Relaxed structures: Fm-3m PaAs(100) on Fm-3m ThP(100)

1 cell of PaAs(100) on 1 of ThP(100), with [01-1] along [011]; the film is strained by +1.5% and +1.5% in the plane and −0.3% along its normal. The learned potential PET-MAD placed the film on the substrate, for up to three pairs of terminations. DFT then relaxed up to 6 Å on each side of the interface, with the rest of the substrate held and the rest of the film rigid, and the same atoms of each slab alone.

The interface (4 As, 4 P, 4 Pa and 4 Th atoms), relaxed in r2SCAN+rVV10:
16
Lattice="4.1397 0 0 0 4.1397 0 0 0 33.6" pbc="T T F"
P 0.01 4.136 6.592
Th 2.078 2.066 6.797
Th 0.003 0.001 9.585
P 2.072 2.07 9.574
P 4.135 0.01 12.484
Th 2.065 2.079 12.48
Th 4.128 0.018 15.365
P 2.057 2.089 15.44
As 4.123 0.024 18.311
Pa 2.054 2.094 18.273
Pa 4.119 0.028 21.174
As 2.049 2.099 21.181
As 4.115 0.027 23.994
Pa 2.05 2.095 24.088
Pa 4.12 4.136 26.722
As 2.045 2.058 27.066

The strained slab of Fm-3m PaAs(100) alone (4 As and 4 Pa atoms), relaxed in r2SCAN+rVV10:
8
Lattice="4.1397 0 0 0 4.1397 0 0 0 22.4" pbc="T T F"
As 4.089 0.061 6.699
Pa 2.019 2.131 7.057
Pa 4.087 0.071 9.714
As 2.017 2.141 9.837
As 4.084 0.074 12.58
Pa 2.019 2.143 12.675
Pa 4.09 0.044 15.309
As 2.014 2.105 15.652
